Relaxed structures: Pm-3m YPt3(100) on Pnma SrH2(011)

6 cells of YPt3(100) on 2 of SrH2(011), with [010] along [01-1]; the film is strained by +3.0% and +0.7% in the plane and −1.8% along its normal. The learned potential PET-MAD placed the film on the substrate, for up to three pairs of terminations. DFT then relaxed up to 6 Å on each side of the interface, with the rest of the substrate held and the rest of the film rigid, and the same atoms of each slab alone.

The interface (96 H, 54 Pt, 48 Sr and 18 Y atoms), relaxed in r2SCAN+rVV10:
216
Lattice="0 8.2324 0 -12.638 0 0 0 0 44.8" pbc="T T F"
H -6.802 2.385 6.99
H -0.483 2.385 6.99
H -9 6.491 6.997
H -2.681 6.491 6.997
H -10.445 0.653 7.503
H -4.126 0.653 7.503
H -11.668 4.77 7.5
H -5.349 4.77 7.5
Sr -8.038 0.452 7.718
Sr -1.719 0.452 7.718
Sr -7.755 4.569 7.718
Sr -1.436 4.569 7.718
Sr -11.156 2.668 8.574
Sr -4.837 2.668 8.574
Sr -10.958 6.785 8.575
Sr -4.639 6.785 8.575
H -8.758 2.554 8.699
H -2.439 2.554 8.699
H -7.037 6.673 8.696
H -0.718 6.673 8.696
H -12.601 0.945 9.661
H -6.282 0.945 9.661
H -9.515 5.06 9.655
H -3.196 5.06 9.655
H -9.26 0.003 10.087
H -2.941 0.003 10.087
H -6.54 4.12 10.08
H -0.221 4.12 10.08
H -10.448 2.518 10.918
H -4.129 2.518 10.918
H -11.668 6.633 10.918
H -5.349 6.633 10.918
Sr -8.02 2.261 11.043
Sr -1.701 2.261 11.043
Sr -7.778 6.378 11.044
Sr -1.459 6.378 11.044
Sr -11.125 0.488 11.999
Sr -4.806 0.488 11.999
Sr -10.992 4.605 11.999
Sr -4.673 4.605 11.999
H -7.24 0.221 12.139
H -0.921 0.221 12.139
H -8.558 4.337 12.139
H -2.239 4.337 12.139
H -12.469 2.73 12.985
H -6.15 2.73 12.985
H -9.647 6.846 12.985
H -3.328 6.846 12.985
H -9.31 1.803 13.472
H -2.991 1.803 13.472
H -6.488 5.919 13.472
H -0.169 5.919 13.472
H -11.717 0.196 14.317
H -5.398 0.196 14.317
H -10.399 4.312 14.317
H -4.08 4.312 14.317
Sr -7.965 4.045 14.458
Sr -1.646 4.045 14.458
Sr -7.832 8.161 14.458
Sr -1.513 8.161 14.458
Sr -11.125 2.272 15.39
Sr -4.806 2.272 15.39
Sr -10.992 6.388 15.39
Sr -4.673 6.388 15.39
H -7.24 2.004 15.531
H -0.921 2.004 15.531
H -8.558 6.12 15.531
H -2.239 6.12 15.531
H -9.647 0.397 16.376
H -3.328 0.397 16.376
H -12.469 4.513 16.376
H -6.15 4.513 16.376
H -9.31 3.586 16.863
H -2.991 3.586 16.863
H -6.488 7.702 16.863
H -0.169 7.702 16.863
H -11.717 1.979 17.708
H -5.398 1.979 17.708
H -10.399 6.095 17.708
H -4.08 6.095 17.708
Sr -7.832 1.712 17.849
Sr -1.513 1.712 17.849
Sr -7.965 5.828 17.849
Sr -1.646 5.828 17.849
Sr -11.125 4.055 18.781
Sr -4.806 4.055 18.781
Sr -10.992 8.171 18.781
Sr -4.673 8.171 18.781
H -7.24 3.787 18.922
H -0.921 3.787 18.922
H -8.558 7.904 18.922
H -2.239 7.904 18.922
H -9.647 2.18 19.767
H -3.328 2.18 19.767
H -12.469 6.296 19.767
H -6.15 6.296 19.767
H -6.488 1.253 20.254
H -0.169 1.253 20.254
H -9.31 5.369 20.254
H -2.991 5.369 20.254
H -5.391 3.744 21.085
H -11.703 3.798 21.12
H -10.411 7.914 21.118
H -4.086 7.86 21.087
Sr -7.834 3.533 21.262
Sr -1.498 3.529 21.265
Sr -7.978 7.649 21.264
Sr -1.641 7.645 21.263
Sr -4.676 1.691 22.08
Sr -4.797 5.805 22.079
Sr -10.993 1.772 22.156
Sr -11.121 5.889 22.157
H -8.578 1.503 22.322
H -2.24 1.489 22.316
H -7.233 5.61 22.311
H -0.897 5.614 22.323
H -3.24 3.909 23.223
H -9.58 4.107 23.241
H -6.243 8.024 23.235
H -12.522 8.216 23.236
H -6.554 2.979 23.52
H -2.913 7.088 23.526
H -0.255 3.136 23.68
H -9.22 7.261 23.671
H -4.055 1.278 24.309
H -5.415 5.394 24.309
H -10.317 1.698 24.41
H -11.794 5.812 24.412
Sr -7.98 1.296 24.712
Sr -1.705 1.294 24.738
Sr -7.763 5.436 24.727
Sr -1.494 5.389 24.714
Sr -4.757 3.298 25.276
Sr -4.71 7.412 25.276
Sr -11.077 3.781 25.455
Sr -11.018 7.894 25.451
H -8.051 3.345 26.434
H -1.345 7.457 26.439
H -1.48 3.342 26.581
H -7.919 7.451 26.579
H -5.712 1.468 26.666
H -12.271 1.583 26.676
H -3.705 5.595 26.655
H -9.783 5.689 26.666
Pt -0.543 0.337 27.547
Pt -6.859 2.491 27.458
Pt -2.707 2.486 27.519
Pt -8.871 4.444 27.539
Pt -6.7 6.592 27.528
Pt -2.558 6.624 27.452
Pt -8.841 0.363 27.581
Pt -0.575 4.494 27.589
Pt -4.714 0.451 27.742
Pt -10.957 2.146 27.741
Pt -4.673 4.567 27.742
Pt -11.085 6.265 27.742
Y -6.838 0.365 29.616
Y -2.579 0.397 29.624
Pt -0.477 2.347 29.64
Pt -8.91 2.394 29.613
Pt -4.723 2.499 29.64
Y -6.827 4.508 29.619
Y -2.567 4.485 29.622
Pt -8.927 6.459 29.639
Pt -0.494 6.514 29.614
Pt -4.683 6.613 29.641
Y -11.008 0.232 29.663
Y -11.033 4.348 29.661
Pt -8.907 0.327 31.633
Pt -0.494 0.323 31.63
Pt -4.702 0.382 31.624
Pt -11.019 2.347 31.643
Pt -6.81 2.415 31.605
Pt -2.598 2.421 31.624
Pt -8.91 4.438 31.63
Pt -0.496 4.445 31.634
Pt -4.704 4.498 31.625
Pt -11.021 6.462 31.644
Pt -6.806 6.535 31.623
Pt -2.595 6.533 31.606
Y -11.022 0.336 33.628
Y -6.809 0.336 33.628
Y -2.596 0.336 33.628
Pt -8.913 2.395 33.609
Pt -4.701 2.395 33.609
Pt -0.488 2.395 33.609
Y -11.022 4.452 33.628
Y -6.809 4.452 33.628
Y -2.596 4.452 33.628
Pt -8.913 6.512 33.609
Pt -4.701 6.512 33.609
Pt -0.488 6.512 33.609
Pt -8.915 0.338 35.651
Pt -4.702 0.338 35.651
Pt -0.49 0.338 35.651
Pt -11.019 2.396 35.658
Pt -6.807 2.396 35.658
Pt -2.594 2.396 35.658
Pt -8.915 4.454 35.651
Pt -4.702 4.454 35.651
Pt -0.49 4.454 35.651
Pt -11.019 6.512 35.658
Pt -6.807 6.512 35.658
Pt -2.594 6.512 35.658
Pt -8.915 2.395 37.486
Pt -4.703 2.395 37.486
Pt -0.49 2.395 37.486
Pt -8.915 6.511 37.486
Pt -4.703 6.511 37.486
Pt -0.49 6.511 37.486
Y -11.022 0.337 37.77
Y -6.81 0.337 37.77
Y -2.597 0.337 37.77
Y -11.022 4.454 37.77
Y -6.81 4.454 37.77
Y -2.597 4.454 37.77

The strained slab of Pm-3m YPt3(100) alone (54 Pt and 18 Y atoms), relaxed in r2SCAN+rVV10:
72
Lattice="0 8.2324 0 -12.638 0 0 0 0 24" pbc="T T F"
Pt -8.91 0.325 7
Pt -4.696 0.325 7
Pt -0.484 0.325 7
Pt -11.016 2.383 6.985
Pt -6.803 2.384 6.985
Pt -2.591 2.383 6.986
Pt -8.909 4.441 7
Pt -4.697 4.441 7
Pt -0.484 4.441 7
Pt -11.016 6.5 6.985
Pt -6.803 6.499 6.985
Pt -2.59 6.499 6.986
Y -11.015 0.326 8.878
Y -6.803 0.325 8.877
Y -2.59 0.325 8.878
Pt -8.909 2.384 8.919
Pt -4.696 2.383 8.919
Pt -0.484 2.383 8.919
Y -11.015 4.441 8.877
Y -6.803 4.441 8.878
Y -2.59 4.441 8.878
Pt -8.909 6.5 8.919
Pt -4.696 6.5 8.919
Pt -0.484 6.5 8.919
Pt -8.909 0.326 10.887
Pt -4.696 0.326 10.887
Pt -0.483 0.326 10.887
Pt -11.015 2.384 10.9
Pt -6.802 2.383 10.9
Pt -2.59 2.383 10.9
Pt -8.909 4.442 10.887
Pt -4.696 4.442 10.887
Pt -0.483 4.442 10.887
Pt -11.015 6.499 10.899
Pt -6.802 6.5 10.9
Pt -2.589 6.499 10.9
Y -11.016 0.325 12.886
Y -6.803 0.325 12.886
Y -2.59 0.325 12.886
Pt -8.908 2.384 12.866
Pt -4.695 2.384 12.866
Pt -0.482 2.384 12.866
Y -11.016 4.441 12.886
Y -6.803 4.441 12.886
Y -2.59 4.441 12.886
Pt -8.908 6.5 12.866
Pt -4.695 6.5 12.866
Pt -0.482 6.5 12.866
Pt -8.909 0.327 14.908
Pt -4.696 0.327 14.908
Pt -0.484 0.327 14.908
Pt -11.013 2.385 14.916
Pt -6.801 2.385 14.916
Pt -2.588 2.385 14.916
Pt -8.909 4.443 14.908
Pt -4.696 4.443 14.908
Pt -0.484 4.443 14.908
Pt -11.013 6.501 14.916
Pt -6.801 6.501 14.916
Pt -2.588 6.501 14.916
Pt -8.909 2.383 16.744
Pt -4.697 2.383 16.744
Pt -0.484 2.383 16.744
Pt -8.909 6.5 16.744
Pt -4.697 6.5 16.744
Pt -0.484 6.5 16.744
Y -11.016 0.326 17.027
Y -6.804 0.326 17.027
Y -2.591 0.326 17.027
Y -11.016 4.442 17.027
Y -6.804 4.442 17.027
Y -2.591 4.442 17.027

The interface (96 H, 54 Pt, 48 Sr and 18 Y atoms), relaxed in r2SCAN+rVV10:
216
Lattice="0 8.2324 0 -12.638 0 0 0 0 44.8" pbc="T T F"
H -6.802 2.385 6.858
H -0.483 2.385 6.858
H -9 6.491 6.865
H -2.681 6.491 6.865
H -10.445 0.653 7.372
H -4.126 0.653 7.372
H -11.668 4.77 7.369
H -5.349 4.77 7.369
Sr -8.038 0.452 7.586
Sr -1.719 0.452 7.586
Sr -7.755 4.569 7.586
Sr -1.436 4.569 7.586
Sr -11.156 2.668 8.442
Sr -4.837 2.668 8.442
Sr -10.958 6.785 8.443
Sr -4.639 6.785 8.443
H -8.758 2.554 8.567
H -2.439 2.554 8.567
H -7.037 6.673 8.565
H -0.718 6.673 8.565
H -12.601 0.945 9.529
H -6.282 0.945 9.529
H -9.515 5.06 9.523
H -3.196 5.06 9.523
H -6.54 4.12 9.948
H -0.221 4.12 9.948
H -9.26 0.003 9.955
H -2.941 0.003 9.955
H -10.448 2.518 10.787
H -4.129 2.518 10.787
H -11.668 6.633 10.787
H -5.349 6.633 10.787
Sr -8.02 2.261 10.912
Sr -1.701 2.261 10.912
Sr -7.778 6.378 10.912
Sr -1.459 6.378 10.912
Sr -11.125 0.488 11.867
Sr -4.806 0.488 11.867
Sr -10.992 4.605 11.867
Sr -4.673 4.605 11.867
H -7.24 0.221 12.008
H -0.921 0.221 12.008
H -8.558 4.337 12.008
H -2.239 4.337 12.008
H -12.469 2.73 12.853
H -6.15 2.73 12.853
H -9.647 6.846 12.853
H -3.328 6.846 12.853
H -9.31 1.803 13.34
H -2.991 1.803 13.34
H -6.488 5.919 13.34
H -0.169 5.919 13.34
H -11.717 0.196 14.186
H -5.398 0.196 14.186
H -10.399 4.312 14.186
H -4.08 4.312 14.186
Sr -7.965 4.045 14.326
Sr -1.646 4.045 14.326
Sr -7.832 8.161 14.326
Sr -1.513 8.161 14.326
Sr -11.125 2.272 15.258
Sr -4.806 2.272 15.258
Sr -10.992 6.388 15.258
Sr -4.673 6.388 15.258
H -7.24 2.004 15.399
H -0.921 2.004 15.399
H -8.558 6.12 15.399
H -2.239 6.12 15.399
H -9.647 0.397 16.244
H -3.328 0.397 16.244
H -12.469 4.513 16.244
H -6.15 4.513 16.244
H -9.31 3.586 16.732
H -2.991 3.586 16.732
H -6.488 7.702 16.732
H -0.169 7.702 16.732
H -11.717 1.979 17.577
H -5.398 1.979 17.577
H -10.399 6.095 17.577
H -4.08 6.095 17.577
Sr -7.832 1.712 17.717
Sr -1.513 1.712 17.717
Sr -7.965 5.828 17.717
Sr -1.646 5.828 17.717
Sr -11.125 4.055 18.649
Sr -4.806 4.055 18.649
Sr -10.992 8.171 18.649
Sr -4.673 8.171 18.649
H -7.24 3.787 18.79
H -0.921 3.787 18.79
H -8.558 7.904 18.79
H -2.239 7.904 18.79
H -9.647 2.18 19.635
H -3.328 2.18 19.635
H -12.469 6.296 19.635
H -6.15 6.296 19.635
H -6.488 1.253 20.123
H -0.169 1.253 20.123
H -9.31 5.369 20.123
H -2.991 5.369 20.123
H -11.735 3.793 20.967
H -5.358 3.754 20.976
H -10.438 7.869 20.976
H -4.06 7.91 20.966
Sr -7.811 3.462 21.077
Sr -7.984 7.578 21.077
Sr -1.512 3.577 21.155
Sr -1.645 7.693 21.155
Sr -10.995 1.748 21.974
Sr -4.8 5.865 21.974
H -8.556 1.427 22.119
Sr -4.63 1.733 22.067
H -7.239 5.543 22.12
Sr -11.163 5.848 22.068
H -2.209 1.547 22.267
H -0.946 5.663 22.267
H -9.674 3.974 22.948
H -6.118 8.092 22.948
H -3.268 4.04 23.156
H -12.524 8.152 23.158
H -6.505 2.963 23.422
H -9.287 7.078 23.42
H -0.219 3.223 23.515
H -2.933 7.341 23.517
H -10.161 1.463 24.142
H -5.632 5.584 24.142
Sr -7.892 0.986 24.399
Sr -7.9 5.101 24.401
H -4.105 1.555 24.552
H -11.684 5.669 24.552
Sr -1.632 1.354 24.685
Sr -1.518 5.473 24.685
Sr -10.816 3.463 25.229
Sr -4.973 7.583 25.229
Sr -4.848 3.746 25.293
Sr -10.937 7.857 25.295
H -8.277 2.955 25.578
H -7.522 7.072 25.579
H -12.183 1.681 25.749
H -3.605 5.8 25.748
H -2.169 3.596 26.473
H -0.977 7.713 26.474
H -6.241 0.959 26.692
H -9.583 5.103 26.693
Pt -1.64 0.037 27.908
Y -7.923 2.324 27.883
Pt -1.51 4.155 27.909
Y -7.865 6.441 27.884
Y -12.152 2.032 27.987
Y -3.637 6.148 27.987
Pt -10.002 0.159 28.097
Pt -5.739 0.163 28.076
Y -3.685 2.158 28.103
Pt -10.047 4.279 28.075
Pt -5.786 4.274 28.094
Y -12.101 6.273 28.104
Pt -3.638 0.061 29.944
Pt -12.151 4.178 29.946
Pt -12.128 0.094 30.03
Pt -7.893 0.206 29.981
Pt -1.578 2.098 29.966
Pt -5.824 2.228 30
Pt -9.997 2.253 29.953
Pt -3.66 4.21 30.03
Pt -7.895 4.322 29.98
Pt -1.572 6.215 29.966
Pt -9.963 6.345 30.001
Pt -5.791 6.367 29.953
Pt -5.779 0.144 31.994
Pt -1.578 0.097 32.011
Pt -9.998 0.155 31.995
Y -12.103 2.181 31.997
Y -7.903 2.219 31.994
Y -3.683 2.158 31.993
Pt -1.573 4.213 32.011
Pt -10.009 4.26 31.994
Pt -5.791 4.27 31.995
Y -12.105 6.275 31.993
Y -7.885 6.334 31.994
Y -3.685 6.298 31.996
Pt -12.108 0.128 33.974
Pt -7.895 0.128 33.974
Pt -3.682 0.128 33.974
Pt -10 2.183 33.975
Pt -5.787 2.183 33.975
Pt -1.575 2.183 33.975
Pt -12.108 4.245 33.974
Pt -7.895 4.245 33.974
Pt -3.682 4.245 33.974
Pt -10 6.299 33.975
Pt -5.787 6.299 33.975
Pt -1.575 6.299 33.975
Pt -10.001 0.127 35.969
Pt -5.788 0.127 35.969
Pt -1.575 0.127 35.969
Y -12.104 2.186 35.993
Y -7.892 2.186 35.993
Y -3.679 2.186 35.993
Pt -10.001 4.243 35.969
Pt -5.788 4.243 35.969
Pt -1.575 4.243 35.969
Y -12.104 6.302 35.993
Y -7.892 6.302 35.993
Y -3.679 6.302 35.993
Pt -12.108 0.13 37.897
Pt -7.895 0.13 37.897
Pt -3.683 0.13 37.897
Pt -9.999 2.184 37.887
Pt -5.786 2.184 37.887
Pt -1.573 2.184 37.887
Pt -12.108 4.246 37.897
Pt -7.895 4.246 37.897
Pt -3.683 4.246 37.897
Pt -9.999 6.3 37.887
Pt -5.786 6.3 37.887
Pt -1.573 6.3 37.887

The strained slab of Pm-3m YPt3(100) alone (54 Pt and 18 Y atoms), relaxed in r2SCAN+rVV10:
72
Lattice="0 8.2324 0 -12.638 0 0 0 0 24" pbc="T T F"
Y -12.103 2.191 7.067
Y -7.89 2.191 7.067
Y -3.678 2.191 7.067
Y -12.103 6.307 7.067
Y -7.89 6.307 7.067
Y -3.678 6.307 7.067
Pt -9.997 0.133 7.298
Pt -5.784 0.133 7.298
Pt -1.571 0.133 7.298
Pt -9.997 4.249 7.298
Pt -5.784 4.249 7.298
Pt -1.571 4.249 7.298
Pt -12.103 0.133 9.126
Pt -7.89 0.133 9.126
Pt -3.678 0.133 9.126
Pt -9.996 2.191 9.113
Pt -5.784 2.191 9.113
Pt -1.571 2.191 9.113
Pt -12.103 4.249 9.126
Pt -7.89 4.249 9.126
Pt -3.678 4.249 9.126
Pt -9.996 6.307 9.113
Pt -5.784 6.307 9.113
Pt -1.571 6.307 9.113
Pt -9.997 0.132 11.119
Pt -5.784 0.132 11.119
Pt -1.571 0.132 11.119
Y -12.103 2.191 11.123
Y -7.89 2.191 11.123
Y -3.677 2.191 11.123
Pt -9.997 4.248 11.119
Pt -5.784 4.248 11.119
Pt -1.571 4.248 11.119
Y -12.103 6.307 11.123
Y -7.89 6.307 11.123
Y -3.677 6.307 11.123
Pt -12.104 0.134 13.104
Pt -7.891 0.134 13.104
Pt -3.678 0.134 13.104
Pt -9.996 2.188 13.104
Pt -5.783 2.188 13.104
Pt -1.571 2.188 13.104
Pt -12.104 4.251 13.104
Pt -7.891 4.251 13.104
Pt -3.678 4.251 13.104
Pt -9.996 6.305 13.104
Pt -5.783 6.305 13.104
Pt -1.571 6.305 13.104
Pt -9.997 0.133 15.098
Pt -5.784 0.133 15.098
Pt -1.571 0.133 15.098
Y -12.1 2.192 15.122
Y -7.888 2.192 15.122
Y -3.675 2.192 15.122
Pt -9.997 4.249 15.098
Pt -5.784 4.249 15.098
Pt -1.571 4.249 15.098
Y -12.1 6.308 15.122
Y -7.888 6.308 15.122
Y -3.675 6.308 15.122
Pt -12.104 0.136 17.026
Pt -7.891 0.136 17.026
Pt -3.679 0.136 17.026
Pt -9.995 2.19 17.016
Pt -5.782 2.19 17.016
Pt -1.57 2.19 17.016
Pt -12.104 4.252 17.026
Pt -7.891 4.252 17.026
Pt -3.679 4.252 17.026
Pt -9.995 6.306 17.016
Pt -5.782 6.306 17.016
Pt -1.57 6.306 17.016
